Relaxed crystal structures

Li2Mn2N3 (C2/m), relaxed in r2SCAN:
{"group": "C2/m", "cell": {"a": 10.035, "b": 3.035, "c": 5.283, "beta": 113.74}, "sites": [["Li", "4i", 0.3827, 0, 0.1314], ["Mn", "4i", 0.1631, 0, 0.3076], ["N", "2a", 0, 0, 0], ["N", "4i", 0.2304, 0, 0.7052]]}

LiMnIr6 (Fm-3m), relaxed in r2SCAN:
{"group": "Fm-3m", "cell": {"a": 7.594}, "sites": [["Li", "4a", 0, 0, 0], ["Mn", "4b", 0.5, 0.5, 0.5], ["Ir", "24d", 0, 0.25, 0.25]]}

LiMnRu8 (P-6m2), relaxed in r2SCAN:
{"group": "P-6m2", "cell": {"a": 2.702, "c": 21.508}, "sites": [["Li", "1a", 0, 0, 0], ["Ru", "2h", "1/3", "2/3", 0.107], ["Ru", "2g", 0, 0, 0.2035], ["Ru", "2h", "1/3", "2/3", 0.3019], ["Ru", "2g", 0, 0, 0.4009], ["Mn", "1d", "1/3", "2/3", 0.5]]}

LiMnIr6 (Pmmm), relaxed in r2SCAN:
{"group": "Pmmm", "cell": {"a": 2.71, "b": 10.645, "c": 3.804}, "sites": [["Li", "1a", 0, 0, 0], ["Ir", "2p", 0.5, 0.12, 0.5], ["Ir", "2m", 0, 0.2417, 0], ["Ir", "2p", 0.5, 0.3754, 0.5], ["Mn", "1e", 0, 0.5, 0]]}

Mn2Ru6N (P-3m1), relaxed in r2SCAN:
{"group": "P-3m1", "cell": {"a": 2.736, "c": 17.25}, "sites": [["N", "1a", 0, 0, 0], ["Mn", "2d", "1/3", "2/3", 0.0706], ["Ru", "2d", "1/3", "2/3", 0.8054], ["Ru", "2d", "1/3", "2/3", 0.3159], ["Ru", "2d", "1/3", "2/3", 0.562]]}

Mn2Ru4N (P-3m1), relaxed in r2SCAN:
{"group": "P-3m1", "cell": {"a": 2.751, "c": 12.978}, "sites": [["N", "1a", 0, 0, 0], ["Mn", "2d", "1/3", "2/3", 0.094], ["Ru", "2d", "1/3", "2/3", 0.7421], ["Ru", "2d", "1/3", "2/3", 0.4192]]}

LiRu8N (P3m1), relaxed in r2SCAN:
{"group": "P3m1", "cell": {"a": 2.714, "c": 19.899}, "sites": [["Li", "1a", 0, 0, 0], ["N", "1b", "1/3", "2/3", 0.0638], ["Ru", "1c", "2/3", "1/3", 0.1257], ["Ru", "1b", "1/3", "2/3", 0.2372], ["Ru", "1c", "2/3", "1/3", 0.3447], ["Ru", "1b", "1/3", "2/3", 0.4503], ["Ru", "1c", "2/3", "1/3", 0.557], ["Ru", "1b", "1/3", "2/3", 0.6652], ["Ru", "1c", "2/3", "1/3", 0.7715], ["Ru", "1b", "1/3", "2/3", 0.8751]]}

LiRu7N (Imm2), no spin, relaxed in r2SCAN:
{"group": "Imm2", "cell": {"a": 2.722, "b": 35.479, "c": 4.674}, "sites": [["Li", "4d", 0, 0.25, 0.6667], ["N", "4d", 0, 0.215, 0.0024], ["Ru", "2a", 0, 0, -0.0141], ["Ru", "2b", 0, 0.5, -0.0111], ["Ru", "4d", 0, 0.0592, 0.3229], ["Ru", "4d", 0, 0.4396, 0.3195], ["Ru", "4d", 0, 0.1197, -0.0151], ["Ru", "4d", 0, 0.3794, -0.0116], ["Ru", "4d", 0, 0.1794, 0.3273], ["Ru", "4d", 0, 0.3187, 0.3141]]}

LiRu7N (Cmc21), relaxed in r2SCAN:
{"group": "Cmc2_1", "cell": {"a": 35.532, "b": 5.406, "c": 4.705}, "sites": [["Li", "8b", 0.2497, 0.1136, 0.6667], ["N", "8b", 0.2152, 0.1425, -0.0035], ["Ru", "4a", 0, 0.1259, 0.008], ["Ru", "4a", 0, 0.6251, 0.0095], ["Ru", "8b", 0.0599, 0.1257, 0.3409], ["Ru", "8b", 0.0599, 0.625, 0.3419], ["Ru", "8b", 0.119, 0.1244, 0.0095], ["Ru", "8b", 0.1204, 0.6274, 0.0089], ["Ru", "8b", 0.181, 0.1275, 0.3342], ["Ru", "8b", 0.1789, 0.6203, 0.3444]]}

LiRu7N (Amm2), relaxed in r2SCAN:
{"group": "Amm2", "cell": {"a": 2.71, "b": 35.519, "c": 4.676}, "sites": [["Li", "4e", 0.5, 0.2464, 0.25], ["N", "4d", 0, 0.2158, 0.0069], ["Ru", "2a", 0, 0, -0.0032], ["Ru", "2b", 0.5, 0, 0.4996], ["Ru", "4d", 0, 0.0592, 0.3331], ["Ru", "4e", 0.5, 0.0604, 0.8303], ["Ru", "4d", 0, 0.1198, -0.0039], ["Ru", "4e", 0.5, 0.1204, 0.4992], ["Ru", "4d", 0, 0.1792, 0.334], ["Ru", "4e", 0.5, 0.1811, 0.8252]]}
